Relaxed structures: MgAl2S4 on MoS2

In the stack, the two sheets are strained by up to about 3% to share a cell.

The stack (Al6Mg3Mo4S20), relaxed in r2SCAN+rVV10:
33
Lattice="6.3592 0 0 -3.1796 5.5073 0 0 0 29.48" pbc="T T F"
S 0 1.835 7.003
S 3.18 1.835 7.001
S -1.589 4.589 7.003
S 1.591 4.589 7.003
Mo 0.001 0 8.558
Mo -1.589 2.753 8.556
Mo 1.589 2.754 8.556
Mo 0.001 5.505 8.556
S 0 1.836 10.115
S 3.177 1.834 10.098
S -1.589 4.588 10.115
S 1.594 4.591 10.114
S 0.309 0.168 13.488
S 3.492 2.007 13.502
S 0.309 3.84 13.488
Al 4.551 0.169 14.447
Al 1.37 2.005 14.446
Al -1.808 3.842 14.447
S 4.548 0.169 16.598
S 1.368 2.005 16.598
S -1.811 3.842 16.599
Mg 0.309 0.174 17.977
Mg 3.489 2.01 17.977
Mg 0.309 3.846 17.977
S 2.429 0.169 19.368
S -0.751 2.005 19.368
S 2.429 3.841 19.368
Al 2.43 0.17 21.522
Al -0.75 2.006 21.522
Al 2.43 3.841 21.522
S 0.31 0.169 22.482
S 3.489 2.005 22.482
S 0.31 3.841 22.482
